Relaxed structures from a DFT study of B on C's site next to a vacancy of C in SiC (P63mc); 4H polytype, on the quasi-cubic site of C and the quasi-cubic site of C

They can include metastable forms, forms that only their symmetry keeps from distorting, and reference structures, such as a clean host or a free molecule. Many lattices were held, and may come from another functional. Learned potentials proposed many of the starting structures, and made any amorphous part.

A supercell with the defect (1 B, 78 C and 80 Si atoms, net moment 1 μB), relaxed in HSE06:
159
Lattice="-6.1558 10.6622 0 7.6948 -2.6655 -10.0772 -12.3116 -5.3311 0" pbc="T T T"
Si -3.08 -5.343 -10.076
Si 4.632 -2.671 -10.07
Si -3.069 5.327 -10.069
C -6.172 -5.317 -8.185
C -3.087 -5.338 -8.186
C -7.688 -2.671 -8.191
C -4.616 -2.661 -8.188
C -1.552 -2.662 -8.19
C 1.507 -2.654 -8.189
C 4.554 -2.663 -8.182
C -9.192 -0.02 -8.21
C -6.146 0.001 -8.189
C -3.068 0.022 -8.188
C -0.009 0.013 -8.192
C 3.069 0.001 -8.191
B -10.822 2.57 -8.191
C -7.67 2.661 -8.188
C -4.606 2.672 -8.187
C -1.511 2.734 -8.185
C 1.537 2.654 -8.211
C -6.167 5.333 -8.187
C -3.102 5.352 -8.183
Si -6.155 -3.554 -7.557
Si -3.086 -3.562 -7.561
Si -0.02 -3.553 -7.561
Si -7.677 -0.905 -7.561
Si -4.61 -0.883 -7.558
Si -1.543 -0.885 -7.562
Si 1.525 -0.88 -7.561
Si -6.147 1.778 -7.559
Si -3.067 1.804 -7.554
Si -0.004 1.79 -7.563
Si 3.089 1.779 -7.56
Si -7.709 4.434 -7.56
Si -4.633 4.442 -7.554
Si 1.58 4.434 -7.648
Si -3.125 7.125 -7.553
Si -4.649 -6.24 -7.547
Si 4.613 -0.877 -7.549
Si -9.21 1.755 -7.549
Si -1.57 4.52 -7.498
Si -0.112 7.118 -7.475
C -7.702 -6.214 -5.657
C -6.159 -3.551 -5.657
C -3.084 -3.555 -5.664
C -9.24 -3.545 -5.67
C -10.806 -0.863 -5.729
C -7.7 -0.891 -5.667
C -4.62 -0.889 -5.663
C -1.543 -0.888 -5.667
C 1.533 -0.883 -5.668
C -6.154 1.776 -5.662
C -3.078 1.777 -5.661
C -0.008 1.782 -5.673
C -7.703 4.439 -5.661
C -4.625 4.442 -5.661
C -6.165 7.107 -5.665
C -3.093 7.111 -5.661
C -12.352 1.778 -5.607
C -9.221 1.77 -5.644
C -1.56 4.445 -5.63
C -10.782 4.453 -5.642
Si -9.24 0.006 -5.055
Si 1.527 2.679 -5.066
Si -6.157 -5.327 -5.03
Si -7.696 -2.663 -5.038
Si -4.616 -2.664 -5.035
Si -1.547 -2.666 -5.049
Si -6.159 0.001 -5.041
Si -3.081 -0.004 -5.04
Si -0.005 0.005 -5.048
Si 3.072 0.007 -5.043
Si -10.771 2.668 -5.048
Si -7.694 2.663 -5.035
Si -4.618 2.665 -5.038
Si -1.544 2.663 -5.034
Si -9.242 5.331 -5.04
Si -6.165 5.33 -5.044
Si -3.097 5.339 -5.028
Si -0.017 5.336 -5.025
Si -4.626 8 -5.046
Si -1.565 8.008 -5.016
C -9.233 -5.328 -3.158
C -10.775 -2.655 -3.173
C -9.242 -0.008 -3.159
C -0.002 0.003 -3.163
C -1.538 2.665 -3.153
C -6.152 5.325 -3.154
C -7.691 7.99 -3.16
C -4.61 7.994 -3.163
C -7.695 -2.666 -3.148
C -4.609 -2.664 -3.136
C -12.31 -0.005 -3.142
C -6.158 -0.003 -3.15
C -3.079 -0.012 -3.146
C -13.857 2.669 -3.136
C -10.772 2.664 -3.149
C -7.693 2.665 -3.145
C -4.613 2.659 -3.15
C -12.314 5.333 -3.141
C -9.234 5.331 -3.148
C -3.079 5.331 -3.145
Si -6.145 8.881 -2.554
Si -10.769 -4.435 -2.536
Si -7.695 -4.441 -2.517
Si -12.31 -1.78 -2.517
Si -9.236 -1.778 -2.523
Si -6.154 -1.778 -2.517
Si -3.059 -1.788 -2.507
Si -13.85 0.889 -2.517
Si -10.772 0.889 -2.519
Si -7.699 0.885 -2.526
Si -4.616 0.881 -2.518
Si -1.544 0.889 -2.528
Si -6.152 3.547 -2.523
Si -15.39 3.561 -2.52
Si -12.309 3.555 -2.518
Si -9.233 3.555 -2.519
Si -3.076 3.551 -2.52
Si -10.771 6.219 -2.516
Si -7.69 6.211 -2.537
Si -4.615 6.22 -2.525
C -10.763 -4.438 -0.651
C -6.114 8.874 -0.68
C -12.309 -1.781 -0.622
C -9.234 -1.779 -0.625
C -6.145 -1.778 -0.619
C -13.845 0.887 -0.623
C -10.77 0.891 -0.622
C -7.698 0.887 -0.628
C -4.611 0.873 -0.621
C -1.548 0.89 -0.649
C -6.146 3.538 -0.63
C -3.074 3.549 -0.625
C -15.374 3.557 -0.629
C -12.304 3.556 -0.622
C -9.229 3.562 -0.618
C -13.846 6.22 -0.622
C -10.766 6.222 -0.619
C -7.678 6.191 -0.639
C -4.607 6.214 -0.629
C -9.183 8.858 -0.567
Si -7.695 -2.667 -0.001
Si -12.309 -0.004 -0.001
Si -9.238 -0.003 -0.003
Si -6.16 -0.001 -0.002
Si -0.002 -0.009 -0.037
Si -16.904 2.665 -0.019
Si -13.843 2.666 -0.003
Si -10.768 2.669 -0.002
Si -7.695 2.664 -0.007
Si -4.609 2.654 -0.006
Si -1.537 2.656 0
Si -15.392 5.333 0
Si -12.309 5.332 -0.001
Si -9.228 5.341 -0.001
Si -6.139 5.309 -0.022
Si -3.071 5.324 -0.005
Si -7.588 7.952 -0.048
